Relaxed structures: C2/m CuAl(10-1) on P63/mmc Co(10-10)

1 cell of CuAl(10-1) on 4 of Co(10-10), with [010] along [0001]; the film is strained by +0.7% and −1.5% in the plane and +0.3% along its normal. The learned potential PET-MAD placed the film on the substrate, for up to three pairs of terminations. DFT then relaxed up to 6 Å on each side of the interface, with the rest of the substrate held and the rest of the film rigid, and the same atoms of each slab alone.

The interface (20 Al, 48 Co and 20 Cu atoms), relaxed in r2SCAN+rVV10:
88
Lattice="0 4.0027 0 -9.865 0 0 0 0 38.4" pbc="T T F"
Co -8.632 3.002 6.646
Co -6.166 3.002 6.646
Co -3.699 3.002 6.646
Co -1.233 3.002 6.646
Co -7.399 1.001 7.358
Co -4.933 1.001 7.358
Co -2.466 1.001 7.358
Co 0 1.001 7.358
Co -7.399 3.002 8.782
Co -4.933 3.002 8.782
Co -2.466 3.002 8.782
Co 0 3.002 8.782
Co -8.632 1.001 9.494
Co -6.166 1.001 9.494
Co -3.699 1.001 9.494
Co -1.233 1.001 9.494
Co -8.632 3.002 10.918
Co -6.166 3.002 10.918
Co -3.699 3.002 10.918
Co -1.233 3.002 10.918
Co -7.399 1.001 11.63
Co -4.933 1.001 11.63
Co -2.466 1.001 11.63
Co 0 1.001 11.63
Co -7.419 3.002 13.034
Co -4.943 3.002 13.04
Co -2.464 3.002 13.031
Co 0 3.002 13.024
Co -6.185 1.001 13.741
Co -3.697 1.001 13.737
Co -8.65 1.001 13.795
Co -1.229 1.001 13.771
Co -1.23 3.002 15.145
Co -8.663 3.003 15.182
Co -6.191 3.002 15.155
Co -3.706 3.002 15.152
Co -4.954 1.001 15.82
Co -7.413 1.001 15.894
Co -2.487 1.001 15.87
Co -0.036 1.001 15.969
Co -4.94 3.003 17.211
Co -2.359 3.003 17.219
Co -9.835 3.003 17.321
Co -7.461 3.003 17.262
Co -3.758 1.001 17.938
Co -6.173 1.002 18.005
Co -8.657 1.002 18.088
Co -1.319 1.002 18.154
Al -3.579 3.003 19.242
Al -6.14 3.004 19.345
Cu -8.578 3.004 19.575
Al -1.09 3.004 19.644
Al -7.457 1.002 20.536
Cu -4.997 1.003 20.518
Cu -0.004 1.003 20.55
Cu -2.529 1.002 20.578
Al -3.858 3.004 21.718
Cu -6.446 3.004 21.779
Al -9.013 3.005 21.986
Al -1.032 1.004 22.73
Cu -3.592 1.003 23.014
Al -6.282 1.002 23.222
Cu -4.965 3.001 23.996
Cu -7.504 3.005 24.077
Al -2.554 3.005 24.128
Cu -0.172 3.007 24.194
Al -8.723 1.005 24.889
Cu -1.499 1.009 25.202
Al -4.093 0.99 25.423
Al -5.991 3.02 26.17
Cu -8.587 3.004 26.388
Al -1.366 3.01 26.701
Cu -0.027 1.006 27.298
Al -7.518 1.009 27.536
Cu -2.601 1.009 27.465
Cu -5.116 1.01 27.654
Al -3.737 3.011 28.346
Cu -6.465 3.01 28.52
Al -9.102 3.007 28.801
Al -1.164 1.005 29.469
Cu -3.634 1.008 29.934
Al -6.249 1.01 30.15
Cu -4.991 3.009 30.546
Cu -7.538 3.011 30.762
Cu -0.22 3.011 30.997
Al -2.657 3.011 31.131
Al -8.784 1.01 31.32
Cu -1.42 1.01 31.841

The strained slab of C2/m CuAl(10-1) alone (20 Al and 20 Cu atoms), relaxed in r2SCAN+rVV10:
40
Lattice="0 4.0027 0 -9.865 0 0 0 0 25.92" pbc="T T F"
Al -3.637 3.012 6.526
Al -6.151 3.006 6.746
Cu -8.588 3.006 7.125
Al -1.211 3.007 7.421
Al -7.472 1.005 7.973
Cu -9.864 1.006 8.105
Cu -2.562 1.006 8.109
Cu -5.046 1.005 8.197
Al -3.81 3.007 9.137
Cu -6.409 3.007 9.309
Al -8.962 3.007 9.542
Al -1.054 1.006 10.248
Cu -3.643 1.005 10.536
Al -6.298 1.005 10.773
Cu -4.963 3.004 11.505
Cu -7.495 3.008 11.626
Al -2.566 3.007 11.635
Cu -0.177 3.01 11.746
Al -8.723 1.008 12.408
Cu -1.498 1.013 12.722
Al -4.093 0.993 12.942
Al -5.991 3.023 13.689
Cu -8.587 3.007 13.907
Al -1.366 3.013 14.221
Cu -0.027 1.009 14.818
Cu -2.601 1.012 14.984
Al -7.518 1.012 15.056
Cu -5.116 1.014 15.174
Al -3.737 3.014 15.866
Cu -6.465 3.013 16.04
Al -9.101 3.01 16.32
Al -1.163 1.008 16.989
Cu -3.633 1.011 17.453
Al -6.248 1.013 17.67
Cu -4.99 3.012 18.066
Cu -7.537 3.014 18.282
Cu -0.219 3.014 18.516
Al -2.656 3.014 18.651
Al -8.783 1.013 18.839
Cu -1.419 1.013 19.361

The interface (20 Al, 48 Co and 20 Cu atoms), relaxed in r2SCAN+rVV10:
88
Lattice="0 4.0027 0 -9.865 0 0 0 0 38.4" pbc="T T F"
Co -8.632 3.002 6.603
Co -6.166 3.002 6.603
Co -3.699 3.002 6.603
Co -1.233 3.002 6.603
Co -7.399 1.001 7.314
Co -4.933 1.001 7.314
Co -2.466 1.001 7.314
Co 0 1.001 7.314
Co -7.399 3.002 8.738
Co -4.933 3.002 8.738
Co -2.466 3.002 8.738
Co 0 3.002 8.738
Co -8.632 1.001 9.45
Co -6.166 1.001 9.45
Co -3.699 1.001 9.45
Co -1.233 1.001 9.45
Co -8.632 3.002 10.874
Co -6.166 3.002 10.874
Co -3.699 3.002 10.874
Co -1.233 3.002 10.874
Co -7.399 1.001 11.586
Co -4.933 1.001 11.586
Co -2.466 1.001 11.586
Co 0 1.001 11.586
Co -7.419 3.002 12.995
Co -4.937 3.002 12.985
Co -2.46 3.002 12.977
Co -0.006 3.002 13
Co -8.644 1.001 13.729
Co -6.168 1.001 13.705
Co -3.696 1.001 13.723
Co -1.243 1.001 13.733
Co -6.189 3.002 15.096
Co -3.685 3.002 15.078
Co -1.249 3.002 15.121
Co -8.658 3.002 15.152
Co -7.407 1.001 15.821
Co -4.946 1.001 15.834
Co -2.485 1.001 15.896
Co -0.027 1.001 15.87
Co -4.862 3.002 17.108
Co -7.413 3.002 17.238
Co -2.511 3.002 17.24
Co -0.03 3.002 17.258
Co -8.664 1.001 17.951
Co -6.186 1.001 17.958
Co -1.299 1.001 18.045
Co -3.773 1 18.083
Al -5.772 3.002 19.251
Cu -8.639 3.002 19.422
Al -1.371 3.002 19.519
Al -7.443 1.001 20.242
Cu -0.023 1.001 20.318
Cu -2.536 1.001 20.408
Cu -5.044 1.001 20.538
Al -3.739 3.002 21.242
Cu -6.438 3.002 21.57
Al -9.005 3.003 21.796
Al -1.043 1.002 22.5
Cu -3.655 1.001 22.729
Al -6.322 1.001 23.006
Cu -4.972 3 23.716
Al -2.585 3.003 23.836
Cu -7.513 3.003 23.855
Cu -0.207 3.006 23.969
Al -8.739 1.003 24.647
Cu -1.515 1.008 24.96
Al -4.11 0.988 25.181
Al -6.007 3.018 25.928
Cu -8.604 3.002 26.146
Al -1.383 3.008 26.459
Cu -0.041 1.004 27.077
Cu -2.603 1.006 27.21
Al -7.532 1.007 27.31
Cu -5.154 1.01 27.372
Al -3.79 3.009 28.046
Cu -6.429 3.008 28.354
Al -9.105 3.006 28.562
Al -1.168 1.006 29.26
Cu -3.676 1.006 29.487
Al -6.287 1.007 29.961
Cu -7.59 3.008 30.56
Cu -5.02 3.008 30.581
Cu -0.253 3.01 30.759
Al -2.651 3.009 30.861
Al -8.842 1.009 31.155
Cu -1.548 1.007 31.664
Al -4.135 1.008 31.908

The strained slab of C2/m CuAl(10-1) alone (20 Al and 20 Cu atoms), relaxed in r2SCAN+rVV10:
40
Lattice="0 4.0027 0 -9.865 0 0 0 0 25.92" pbc="T T F"
Al -5.999 3.004 6.55
Cu -8.576 3.005 6.795
Al -1.254 3.005 7.296
Al -7.462 1.003 7.587
Cu -0.001 1.004 7.732
Cu -5.097 1.003 7.92
Cu -2.525 1.004 7.919
Al -3.837 3.005 8.519
Cu -6.437 3.005 8.998
Al -8.955 3.006 9.207
Al -0.999 1.005 9.931
Cu -3.7 1.003 10.14
Al -6.325 1.003 10.424
Cu -4.98 3.002 11.139
Al -2.593 3.005 11.202
Cu -7.515 3.006 11.284
Cu -0.207 3.008 11.409
Al -8.752 1.006 12.053
Cu -1.528 1.01 12.367
Al -4.122 0.991 12.588
Al -6.02 3.021 13.335
Cu -8.617 3.005 13.553
Al -1.396 3.011 13.866
Cu -0.053 1.007 14.484
Cu -2.616 1.009 14.617
Al -7.545 1.01 14.717
Cu -5.167 1.012 14.779
Al -3.803 3.012 15.453
Cu -6.442 3.011 15.761
Al -9.117 3.008 15.969
Al -1.181 1.008 16.667
Cu -3.689 1.009 16.893
Al -6.3 1.01 17.368
Cu -7.603 3.011 17.967
Cu -5.033 3.01 17.988
Cu -0.266 3.013 18.166
Al -2.664 3.012 18.268
Al -8.855 1.012 18.562
Cu -1.561 1.01 19.071
Al -4.147 1.011 19.315

The interface (20 Al, 48 Co and 20 Cu atoms), relaxed in r2SCAN+rVV10:
88
Lattice="0 4.0027 0 -9.865 0 0 0 0 40.32" pbc="T T F"
Co -8.632 3.002 7.356
Co -6.166 3.002 7.356
Co -3.699 3.002 7.356
Co -1.233 3.002 7.356
Co -7.399 1.001 8.068
Co -4.933 1.001 8.068
Co -2.466 1.001 8.068
Co 0 1.001 8.068
Co -7.399 3.002 9.492
Co -4.933 3.002 9.492
Co -2.466 3.002 9.492
Co 0 3.002 9.492
Co -8.632 1.001 10.204
Co -6.166 1.001 10.204
Co -3.699 1.001 10.204
Co -1.233 1.001 10.204
Co -8.632 3.002 11.628
Co -6.166 3.002 11.628
Co -3.699 3.002 11.628
Co -1.233 3.002 11.628
Co -7.399 1.001 12.34
Co -4.933 1.001 12.34
Co -2.466 1.001 12.34
Co 0 1.001 12.34
Co -4.928 3.002 13.749
Co -2.465 3.002 13.743
Co -0.008 3.002 13.747
Co -7.399 3.002 13.751
Co -8.637 1 14.46
Co -6.164 1 14.466
Co -3.691 1 14.474
Co -1.232 1 14.485
Co -8.65 3.001 15.868
Co -6.163 3.001 15.88
Co -3.675 3.001 15.876
Co -1.25 3.001 15.885
Co -9.861 1 16.613
Co -7.409 1 16.563
Co -4.923 1 16.576
Co -2.454 1 16.634
Co -7.409 3.001 17.96
Co -4.893 3.001 17.96
Co -0.054 3.001 17.985
Co -2.461 3.001 18.059
Co -6.177 1 18.638
Co -8.652 0.999 18.719
Co -3.679 0.999 18.704
Co -1.241 0.999 18.799
Cu -6.135 3.001 20.078
Al -8.706 3.001 20.197
Al -4.944 0.999 20.829
Cu -7.376 1 20.945
Cu -2.567 0.998 20.969
Cu -0.028 0.999 21.016
Al -1.343 3 21.628
Cu -3.907 3 21.971
Al -6.466 3.001 22.406
Al -8.416 1 23.068
Cu -1.192 0.998 23.207
Al -3.815 0.998 23.446
Cu -2.484 2.997 24.21
Al -0.099 3 24.302
Cu -4.982 3 24.388
Cu -7.582 3.003 24.539
Al -6.22 0.999 25.128
Cu -8.883 1.006 25.468
Al -1.613 0.986 25.688
Al -3.511 3.016 26.435
Cu -6.107 3 26.653
Al -8.751 3.006 26.967
Cu -7.405 0.993 27.661
Cu -0.095 1.003 27.735
Al -5.038 1.004 27.772
Cu -2.655 1.006 27.901
Al -1.269 3.006 28.545
Cu -3.996 3.005 28.826
Al -6.596 2.999 29.105
Al -8.514 0.999 29.816
Cu -1.16 1.003 30.044
Al -3.844 1.002 30.412
Cu -2.478 3.002 30.832
Cu -5.1 3.001 31.158
Cu -7.636 3.003 31.295
Al -0.172 3.003 31.423
Al -6.34 1.001 31.809
Cu -8.952 1.002 32.213
Al -1.706 1.001 32.539
Al -3.535 3.003 33.031

The strained slab of C2/m CuAl(10-1) alone (20 Al and 20 Cu atoms), relaxed in r2SCAN+rVV10:
40
Lattice="0 4.0027 0 -9.865 0 0 0 0 26.88" pbc="T T F"
Cu -6.153 3.004 6.953
Al -8.671 3.004 7.375
Al -4.967 1.002 7.694
Cu -7.377 1.003 7.755
Cu -0.029 1.002 7.977
Cu -2.589 1.002 8.196
Al -1.318 3.004 8.597
Cu -3.937 3.004 8.814
Al -6.427 3.004 9.305
Al -8.346 1.003 9.968
Cu -1.117 1.002 10.213
Al -3.867 1.002 10.408
Cu -2.484 3.001 11.102
Al -0.07 3.004 11.208
Cu -4.985 3.004 11.309
Cu -7.56 3.006 11.455
Al -6.219 1.003 12.041
Cu -8.888 1.009 12.382
Al -1.617 0.99 12.602
Al -3.515 3.02 13.349
Cu -6.112 3.004 13.567
Al -8.756 3.009 13.88
Cu -7.409 0.997 14.575
Cu -0.1 1.007 14.649
Al -5.043 1.007 14.686
Cu -2.659 1.01 14.815
Al -1.274 3.01 15.459
Cu -4.001 3.008 15.74
Al -6.601 3.002 16.019
Al -8.519 1.003 16.73
Cu -1.165 1.007 16.958
Al -3.849 1.006 17.326
Cu -2.483 3.006 17.746
Cu -5.105 3.004 18.072
Cu -7.64 3.007 18.209
Al -0.177 3.007 18.337
Al -6.345 1.005 18.723
Cu -8.957 1.005 19.127
Al -1.71 1.004 19.453
Al -3.539 3.007 19.945
